Relaxed structures from a DFT study of the N vacancy at the threading screw (c-type) dislocation in AlN (P63mc)

They can include metastable forms and reference structures, such as a clean host or a free molecule. Learned potentials proposed many of the starting structures, and made any amorphous part.

The defect in the dipole's cell (Al336N335, charge -3), relaxed in r2SCAN:
671
Lattice="17.0646 -18.8737 2.4891 20.2065 18.8737 -2.4891 0 0 9.9566" pbc="T T T"
N 26.647 11.707 -1.419
N 17.387 11.661 -1.336
N 15.832 14.339 -1.335
N 20.466 11.69 -1.207
N 23.555 11.71 -1.238
N 18.909 14.398 -1.091
Al 14.234 9.886 -1.033
N 22.008 14.408 -1.042
Al 26.667 9.9 -0.881
Al 15.804 7.214 -0.835
Al 25.097 7.224 -0.768
Al 17.354 9.875 -0.775
Al 15.791 12.549 -0.841
N 20.43 17.106 -0.78
Al 18.904 7.181 -0.662
Al 20.453 9.886 -0.661
Al 23.555 9.903 -0.699
Al 25.118 12.59 -0.675
Al 17.352 4.496 -0.575
Al 23.556 4.505 -0.562
Al 22.004 7.195 -0.641
Al 18.897 12.58 -0.622
Al 22.005 12.589 -0.572
Al 20.457 4.488 -0.494
Al 17.311 15.268 -0.504
Al 20.439 15.276 -0.378
N 34.336 1.8 -0.235
N 4.898 4.504 -0.102
Al 1.772 0.883 0.104
Al 4.878 0.886 0.099
N 7.968 4.611 0.098
Al 14.128 -0.92 0.189
Al 35.917 0.872 0.154
N 9.324 2.073 0.172
N 32.843 4.553 0.232
Al 29.499 -1.117 0.309
Al 7.927 0.933 0.255
Al 32.769 0.88 0.341
N 31.227 1.918 0.264
N 9.594 7.198 0.398
Al 15.782 -3.578 0.484
Al 6.439 3.599 0.486
N 11.162 9.879 0.535
N 11.073 -4.487 0.601
N 29.779 -4.534 0.635
N 11.152 4.492 0.585
Al 11.056 1.507 0.669
N 29.716 4.578 0.655
Al 12.677 -3.52 0.821
Al 7.973 6.351 0.805
N 12.709 7.187 0.752
Al 26.634 -6.305 0.88
Al 9.438 3.772 0.883
N 28.181 7.241 0.862
N 14.274 9.863 0.868
Al 28.139 -3.621 1.015
N 12.869 1.954 1.034
N 28.058 1.991 1.042
Al 31.31 3.635 0.958
N 26.632 9.905 1.019
N 7.982 -4.47 1.059
N 31.197 -1.867 1.055
N 14.281 4.542 1.086
N 26.576 4.594 1.09
N 15.822 7.188 1.065
N 25.062 7.235 1.13
N 17.38 9.863 1.123
N 15.858 12.532 1.053
Al 11.139 -6.272 1.179
N 9.561 -1.73 1.227
Al 11.115 6.301 1.161
N 18.906 7.166 1.237
N 20.456 9.89 1.239
N 23.538 9.916 1.202
N 25.096 12.611 1.227
Al 9.575 -8.973 1.317
Al 29.739 -6.281 1.263
Al 29.609 1.038 1.292
N 17.348 4.46 1.325
N 23.517 4.512 1.338
Al 29.773 6.328 1.267
N 21.986 7.196 1.26
Al 12.677 8.994 1.306
N 18.928 12.588 1.277
N 22.007 12.606 1.327
N 4.903 -4.463 1.351
N 20.441 4.467 1.407
N 17.411 15.293 1.394
Al 9.57 -3.61 1.516
N 6.425 -1.765 1.535
N 25.043 1.858 1.495
Al 28.176 3.724 1.516
Al 28.222 9.009 1.459
Al 14.248 11.666 1.459
N 20.475 15.301 1.52
Al 8.02 -6.288 1.552
Al 31.263 -3.617 1.566
N 34.339 -1.76 1.639
N 15.773 1.741 1.563
N 18.885 1.759 1.642
N 21.99 1.766 1.633
Al 12.704 3.677 1.552
Al 14.238 6.336 1.565
Al 26.646 6.356 1.622
Al 15.797 8.988 1.611
N 3.34 -1.764 1.679
Al 25.101 9.009 1.71
Al 17.369 11.65 1.743
Al 26.656 11.668 1.665
Al 15.844 14.305 1.732
Al 17.342 6.283 1.798
Al 23.55 6.308 1.834
Al 18.906 8.969 1.79
Al 22.004 8.99 1.824
Al 23.558 11.693 1.842
Al 6.467 -3.601 1.921
N 20.417 -0.934 1.942
N 23.494 -0.944 1.948
N 26.386 -0.762 1.857
Al 15.778 3.6 1.9
Al 25.1 3.647 1.906
Al 20.453 6.28 1.892
Al 20.459 11.677 1.871
N 17.305 -0.936 1.971
N 1.773 0.926 2.006
N 4.884 0.934 2.005
Al 22.01 3.59 2.049
Al 18.913 14.365 1.988
Al 22.01 14.379 2.036
Al 3.351 -3.595 2.083
N 14.101 -0.977 2.11
N 7.933 0.948 2.12
N 35.912 0.928 2.054
Al 26.619 0.964 2.076
Al 18.896 3.589 2.05
N 18.878 -3.618 2.237
N 21.994 -3.627 2.237
Al 7.875 -0.877 2.231
Al 10.671 -0.709 2.204
Al 14.146 0.944 2.176
N 32.743 0.936 2.241
N 18.849 -14.382 2.344
Al 4.879 -0.907 2.345
Al 32.675 -0.948 2.315
Al 17.331 0.905 2.315
Al 20.457 0.899 2.329
Al 23.586 0.898 2.277
Al 20.464 17.068 2.296
N 15.727 -14.381 2.445
N 20.432 -6.303 2.421
N 15.761 -3.618 2.379
N 25.133 -3.617 2.371
Al 1.773 -0.91 2.389
Al 35.901 -0.919 2.391
N 10.963 1.008 2.432
N 6.458 3.622 2.392
N 17.305 -11.691 2.522
N 20.415 -11.684 2.487
N 18.87 -8.994 2.516
N 21.978 -8.983 2.545
N 17.323 -6.301 2.483
N 23.552 -6.307 2.512
N 23.514 -11.652 2.604
N 15.769 -8.996 2.634
Al 18.883 -1.786 2.638
Al 21.993 -1.79 2.631
N 14.202 -11.661 2.703
N 25.1 -9.003 2.725
N 14.217 -6.329 2.689
N 12.647 -3.672 2.726
Al 15.754 -1.768 2.716
Al 25.151 -1.744 2.677
Al 3.325 1.78 2.687
N 9.542 3.696 2.743
N 8.016 6.322 2.706
N 26.66 -6.336 2.775
N 28.303 -3.757 2.839
Al 34.332 1.74 2.839
Al 6.416 1.788 2.781
N 31.255 3.655 2.849
Al 17.292 -15.305 2.893
Al 20.401 -15.297 2.865
N 12.652 -8.971 2.889
Al 20.45 -4.48 2.886
Al 18.863 -12.602 3.04
N 11.09 -11.64 3.003
Al 17.342 -4.479 2.953
Al 23.578 -4.467 2.951
Al 4.889 4.484 2.974
Al 14.179 -15.31 3.068
Al 15.759 -12.605 3.146
Al 21.961 -12.586 3.082
Al 17.331 -9.902 3.146
Al 20.427 -9.887 3.104
Al 18.89 -7.185 3.061
Al 21.991 -7.171 3.08
N 11.094 -6.285 3.081
Al 9.482 1.854 3.053
N 11.155 6.269 3.062
Al 23.517 -9.866 3.216
N 9.541 -8.962 3.216
Al 15.798 -7.202 3.191
N 29.829 -6.324 3.162
Al 14.254 -4.531 3.171
Al 26.707 -4.477 3.24
N 29.556 1.015 3.204
Al 7.965 4.524 3.229
N 29.736 6.332 3.169
N 12.714 8.955 3.207
Al 14.231 -9.885 3.331
Al 25.092 -7.185 3.258
Al 12.736 -1.949 3.309
Al 31.224 1.844 3.335
Al 32.853 4.496 3.298
Al 12.67 -12.569 3.399
N 9.43 -3.712 3.385
N 28.136 3.696 3.41
N 28.195 9.015 3.359
N 14.297 11.63 3.359
Al 26.638 -9.871 3.465
Al 12.688 -7.189 3.478
N 7.963 -6.312 3.453
N 31.473 -3.631 3.474
N 12.671 3.521 3.45
N 14.252 6.26 3.46
N 26.622 6.341 3.519
Al 9.563 7.193 3.467
N 15.824 8.95 3.51
Al 11.127 -9.874 3.626
Al 28.21 -7.17 3.563
N 25.088 9.009 3.608
Al 11.129 9.887 3.61
N 17.412 11.627 3.638
N 26.642 11.688 3.565
N 15.928 14.272 3.62
Al 11.11 -4.5 3.667
Al 29.782 -4.478 3.715
Al 11.071 4.495 3.682
N 17.357 6.253 3.698
N 23.541 6.286 3.735
N 18.927 8.95 3.688
N 22.008 8.983 3.724
N 23.559 11.706 3.741
Al 9.573 -7.191 3.838
N 6.434 -3.566 3.83
N 10.969 -1.366 3.798
N 15.791 3.555 3.792
N 25.086 3.589 3.81
Al 29.756 4.53 3.754
N 20.456 6.262 3.791
Al 12.665 7.184 3.841
N 20.478 11.679 3.771
N 18.895 3.563 3.948
N 21.996 3.567 3.949
Al 28.217 7.214 3.941
N 18.947 14.376 3.888
N 22.025 14.404 3.937
N 3.348 -3.565 3.983
Al 29.54 -0.703 4.012
N 26.632 0.85 3.986
Al 14.237 9.861 3.95
N 7.903 -0.862 4.077
N 14.137 0.864 4.091
Al 28.13 1.923 4.1
Al 14.206 4.483 4.142
Al 15.785 7.175 4.144
Al 26.664 9.888 4.103
Al 15.83 12.501 4.137
Al 7.972 -4.582 4.175
Al 9.29 -2.044 4.209
N 4.881 -0.872 4.244
N 33.017 -0.835 4.221
N 17.321 0.872 4.208
N 20.445 0.872 4.228
N 23.558 0.868 4.182
Al 26.645 4.552 4.184
Al 25.1 7.214 4.213
Al 17.359 9.847 4.205
N 20.484 17.104 4.199
N 1.807 -0.873 4.287
N 36.015 -0.868 4.283
Al 12.485 1.771 4.254
Al 18.9 7.168 4.315
Al 22.005 7.187 4.339
Al 20.456 9.877 4.318
Al 23.557 9.898 4.281
Al 25.12 12.59 4.305
Al 4.904 -4.494 4.429
Al 31.541 -1.946 4.43
Al 17.329 4.481 4.402
Al 23.564 4.493 4.419
Al 18.912 12.562 4.357
Al 22.011 12.585 4.407
N 18.904 -1.816 4.537
N 22.021 -1.822 4.531
Al 20.455 4.481 4.483
Al 17.365 15.241 4.475
N 15.816 -1.825 4.61
N 25.187 -1.837 4.602
N 3.358 1.809 4.588
Al 15.727 1.798 4.585
Al 25.154 1.782 4.589
Al 20.462 15.272 4.6
Al 6.43 -1.802 4.671
Al 34.467 -1.816 4.722
N 6.499 1.809 4.683
Al 18.89 1.796 4.71
Al 22.026 1.79 4.703
N 34.376 1.83 4.738
N 17.291 -15.268 4.793
N 20.409 -15.264 4.766
N 20.451 -4.505 4.787
Al 3.347 -1.803 4.764
N 18.865 -12.584 4.941
N 17.34 -4.509 4.853
N 23.578 -4.512 4.856
N 9.679 1.855 4.909
N 4.921 4.494 4.877
N 14.167 -15.274 4.964
N 15.749 -12.584 5.047
N 21.976 -12.574 4.984
N 17.325 -9.902 5.047
N 20.432 -9.889 5.006
N 18.887 -7.199 4.962
N 21.999 -7.193 4.982
Al 17.369 -0.886 5.043
Al 20.475 -0.892 5.018
Al 23.612 -0.897 5.005
N 23.54 -9.882 5.116
N 15.792 -7.228 5.09
N 14.276 -4.609 5.067
N 26.705 -4.544 5.136
N 12.923 -2.068 5.141
Al 26.812 -1.006 5.092
Al 1.788 0.886 5.082
Al 4.914 0.884 5.088
Al 35.938 0.879 5.134
N 8.044 4.511 5.119
Al 17.267 -17.104 5.2
N 14.208 -9.881 5.232
N 25.114 -7.214 5.158
N 28.5 -1.84 5.221
Al 14.323 -0.927 5.218
Al 8.11 0.927 5.185
N 31.287 1.989 5.189
N 32.852 4.569 5.195
N 12.641 -12.555 5.295
Al 18.91 -3.581 5.316
Al 22.022 -3.583 5.312
Al 32.816 0.917 5.308
Al 18.848 -14.403 5.421
N 26.668 -9.899 5.364
N 12.656 -7.193 5.381
Al 15.809 -3.595 5.445
Al 25.138 -3.597 5.448
N 9.605 7.182 5.365
Al 15.736 -14.411 5.52
N 11.096 -9.868 5.525
N 28.246 -7.221 5.466
Al 20.447 -6.277 5.5
Al 6.463 3.581 5.48
N 11.158 9.859 5.509
Al 17.317 -11.705 5.599
Al 20.415 -11.691 5.564
Al 18.883 -8.989 5.593
Al 21.979 -8.974 5.624
Al 17.35 -6.288 5.558
Al 23.554 -6.276 5.591
N 29.896 -4.561 5.621
N 11.097 -4.488 5.566
Al 11.195 -1.493 5.646
N 11.173 4.492 5.576
Al 23.507 -11.669 5.69
Al 15.795 -9.007 5.714
N 9.545 -7.181 5.738
N 29.718 4.564 5.651
N 12.705 7.174 5.738
Al 14.22 -11.688 5.78
Al 25.085 -8.984 5.802
Al 14.278 -6.343 5.783
Al 26.654 -6.293 5.84
Al 28.262 -3.623 5.798
Al 9.57 3.529 5.803
Al 8.011 6.294 5.777
N 28.181 7.241 5.839
N 14.268 9.854 5.847
Al 12.812 -3.763 5.855
N 28.042 1.951 5.943
Al 12.682 -8.988 5.968
N 9.381 -1.948 6.02
Al 31.346 3.674 5.961
N 14.269 4.475 6.024
N 15.815 7.169 6.039
N 26.643 9.923 6.001
N 15.864 12.496 6.031
Al 11.12 -11.671 6.085
Al 11.138 -6.291 6.146
N 7.973 -4.537 6.079
N 26.594 4.57 6.072
N 25.071 7.231 6.108
N 17.381 9.847 6.101
Al 29.764 -6.312 6.235
Al 29.745 1.227 6.188
N 12.687 1.737 6.188
Al 11.111 6.281 6.152
N 18.909 7.162 6.215
N 21.995 7.188 6.239
N 20.46 9.886 6.218
N 23.544 9.916 6.179
N 25.106 12.621 6.203
Al 9.577 -8.98 6.294
N 4.908 -4.459 6.329
N 31.623 -1.993 6.298
N 17.349 4.464 6.304
N 23.538 4.485 6.317
Al 29.768 6.325 6.252
Al 12.675 8.98 6.287
N 18.929 12.579 6.257
N 22.011 12.607 6.306
N 20.45 4.465 6.384
Al 28.225 9.013 6.44
Al 14.235 11.661 6.433
N 17.389 15.265 6.375
Al 9.55 -3.668 6.539
Al 29.991 -1.148 6.528
N 15.822 1.768 6.488
N 25.106 1.761 6.49
Al 12.681 3.62 6.482
Al 28.18 3.67 6.527
Al 14.232 6.294 6.52
N 20.471 15.299 6.498
Al 8.016 -6.329 6.555
Al 31.401 -3.773 6.596
N 34.508 -1.793 6.617
N 6.479 -1.738 6.567
N 18.904 1.763 6.612
N 22.008 1.762 6.607
Al 26.651 6.341 6.602
Al 15.791 8.976 6.585
Al 26.677 11.699 6.643
N 3.37 -1.76 6.665
Al 25.109 9.012 6.687
Al 17.37 11.634 6.725
Al 15.842 14.257 6.739
Al 17.343 6.284 6.776
Al 23.561 6.294 6.81
Al 18.91 8.964 6.769
Al 22.011 8.987 6.801
Al 20.462 11.676 6.85
Al 23.567 11.697 6.819
Al 6.476 -3.596 6.901
N 17.354 -0.935 6.948
N 20.452 -0.932 6.918
N 23.559 -0.943 6.901
Al 15.785 3.604 6.877
Al 25.123 3.598 6.876
Al 20.458 6.279 6.869
N 26.7 -1.005 7.026
N 1.8 0.928 6.984
N 4.928 0.936 6.984
N 35.949 0.927 7.039
Al 18.902 3.592 7.023
Al 22.016 3.587 7.027
Al 18.906 14.362 6.966
Al 22.014 14.381 7.014
N 17.294 -17.063 7.102
Al 3.363 -3.593 7.066
N 14.314 -0.941 7.082
Al 26.708 0.892 7.09
N 8.137 0.979 7.106
N 18.893 -3.618 7.216
N 22.005 -3.627 7.213
Al 8.108 -0.94 7.173
Al 11.572 0.73 7.171
Al 14.371 0.885 7.191
N 32.821 0.937 7.185
N 18.86 -14.381 7.322
N 25.119 -3.66 7.34
Al 4.924 -0.904 7.328
Al 32.941 -0.934 7.26
Al 17.369 0.906 7.288
Al 20.47 0.902 7.305
Al 23.587 0.895 7.266
Al 20.45 17.063 7.279
N 15.739 -14.37 7.422
N 20.438 -6.306 7.4
N 15.785 -3.621 7.351
N 11.29 -0.988 7.4
Al 1.809 -0.908 7.372
Al 35.984 -0.919 7.385
N 6.48 3.618 7.376
N 17.311 -11.689 7.5
N 20.424 -11.69 7.466
N 18.875 -8.996 7.495
N 21.984 -8.996 7.524
N 17.331 -6.305 7.459
N 23.55 -6.319 7.491
N 23.536 -11.685 7.587
N 15.772 -8.994 7.614
Al 18.913 -1.785 7.619
Al 22.019 -1.788 7.604
N 14.206 -11.655 7.679
N 25.1 -9.018 7.7
N 26.657 -6.369 7.733
N 14.232 -6.318 7.683
N 28.221 -3.782 7.685
N 12.705 -3.687 7.714
Al 15.828 -1.785 7.736
Al 25.109 -1.798 7.651
Al 3.352 1.782 7.661
Al 6.488 1.771 7.717
N 9.598 3.679 7.708
N 8.029 6.332 7.669
Al 20.415 -15.297 7.843
Al 34.36 1.76 7.812
N 31.318 3.712 7.849
Al 17.301 -15.3 7.87
N 12.651 -8.967 7.867
Al 17.355 -4.485 7.928
Al 20.457 -4.481 7.866
Al 23.561 -4.485 7.944
Al 14.194 -15.293 8.04
Al 18.869 -12.602 8.019
N 11.087 -11.639 7.984
Al 18.894 -7.188 8.04
N 11.097 -6.261 8.047
Al 12.767 -1.842 8.015
N 29.59 1.34 8
Al 4.902 4.478 7.955
Al 15.764 -12.598 8.124
Al 21.971 -12.597 8.064
Al 17.334 -9.901 8.126
Al 20.43 -9.893 8.084
Al 21.991 -7.183 8.061
N 29.789 -6.344 8.132
N 11.158 6.291 8.054
N 29.735 6.34 8.146
Al 23.525 -9.889 8.194
N 9.543 -8.948 8.195
Al 15.806 -7.2 8.178
Al 25.084 -7.207 8.236
Al 26.639 -4.551 8.206
Al 14.283 -4.516 8.199
Al 28.127 -2.004 8.152
Al 7.993 4.537 8.158
N 12.714 8.97 8.186
Al 14.233 -9.88 8.311
Al 31.215 1.896 8.343
Al 9.509 1.958 8.295
Al 32.891 4.529 8.292
N 28.195 9.02 8.337
N 14.274 11.657 8.328
Al 12.677 -12.557 8.377
Al 26.636 -9.892 8.442
N 8.002 -6.255 8.449
N 9.581 -3.511 8.437
N 29.872 -1.429 8.369
N 12.819 3.718 8.352
N 28.105 3.711 8.41
N 14.29 6.319 8.42
Al 12.689 -7.182 8.452
N 31.445 -3.818 8.456
N 26.615 6.353 8.496
Al 9.564 7.198 8.451
N 15.827 8.98 8.484
Al 11.126 -9.869 8.607
Al 28.191 -7.205 8.552
Al 11.141 4.509 8.641
N 25.088 9.019 8.583
Al 11.127 9.89 8.593
Al 11.181 -4.484 8.664
Al 29.732 -4.53 8.715
Al 29.751 4.526 8.715
N 17.364 6.268 8.678
N 23.538 6.294 8.71
N 18.922 8.966 8.668
N 22.005 8.99 8.701
Al 9.589 -7.175 8.829
N 6.461 -3.552 8.791
N 11.275 1.378 8.772
N 15.817 3.57 8.787
N 25.068 3.6 8.772
N 20.456 6.269 8.769
Al 12.68 7.203 8.808
N 18.906 3.566 8.923
N 21.993 3.571 8.926
Al 28.215 7.217 8.918
N 3.36 -3.565 8.964
N 14.341 0.868 9.038
N 26.62 0.887 8.971
Al 8.05 -4.476 9.133
Al 31.439 -2.06 9.133
N 8.115 -0.861 9.089
N 32.913 -0.914 9.131
Al 28.217 1.89 9.1
Al 14.282 4.59 9.138
N 4.929 -0.872 9.221
N 17.366 0.873 9.187
N 20.449 0.873 9.204
N 23.543 0.868 9.162
Al 12.958 2.052 9.178
Al 26.627 4.563 9.155
Al 9.776 -1.761 9.251
N 1.807 -0.879 9.271
N 35.975 -0.887 9.283
Al 4.929 -4.483 9.405
N 25.02 -1.867 9.513
N 18.865 -1.815 9.518
N 21.968 -1.824 9.5
Al 6.53 -1.795 9.588
N 15.733 -1.809 9.637
N 3.332 1.809 9.561
N 6.425 1.825 9.613
Al 15.822 1.806 9.623
Al 25.131 1.823 9.562
N 20.423 -15.262 9.743
Al 3.369 -1.802 9.735
Al 34.393 -1.831 9.696
Al 18.912 1.801 9.697
Al 22.02 1.795 9.689
N 17.305 -15.263 9.771
N 17.313 -4.5 9.831
N 20.434 -4.505 9.766
N 23.554 -4.521 9.843
N 14.191 -15.258 9.941
N 18.869 -12.58 9.919
N 18.877 -7.195 9.941
N 12.554 -1.85 9.873
N 15.755 -12.575 10.026
N 21.981 -12.579 9.964
N 17.32 -9.89 10.026
N 20.43 -9.889 9.985
N 21.991 -7.196 9.96
N 27.927 -2.063 9.982
Al 17.324 -0.883 10.033
Al 20.44 -0.892 9.999
Al 23.536 -0.9 10.01
N 23.537 -9.886 10.091
N 15.768 -7.195 10.075
N 25.102 -7.23 10.134
N 26.655 -4.593 10.103
N 14.195 -4.509 10.089
Al 26.531 -0.883 10.054
Al 17.291 -17.096 10.178
N 14.208 -9.867 10.209
N 12.656 -12.533 10.274
N 26.665 -9.9 10.344
N 12.642 -7.181 10.35
Al 18.891 -3.58 10.294
Al 22.004 -3.581 10.294
Al 18.859 -14.4 10.399
Al 25.119 -3.581 10.426
Al 15.753 -14.402 10.499
Al 20.419 -11.691 10.543
N 11.095 -9.861 10.504
N 28.23 -7.226 10.452
Al 17.339 -6.278 10.54
Al 20.44 -6.276 10.478
Al 17.32 -11.697 10.578
Al 18.88 -8.985 10.572
Al 21.978 -8.975 10.601
Al 23.548 -6.28 10.569
Al 23.513 -11.671 10.661
Al 15.787 -8.985 10.693
N 9.547 -7.17 10.725
Al 14.23 -11.671 10.76
Al 25.08 -8.989 10.782
Al 14.237 -6.288 10.754
Al 12.68 -8.975 10.945
Al 11.121 -11.666 11.06
N 17.275 -17.069 12.08
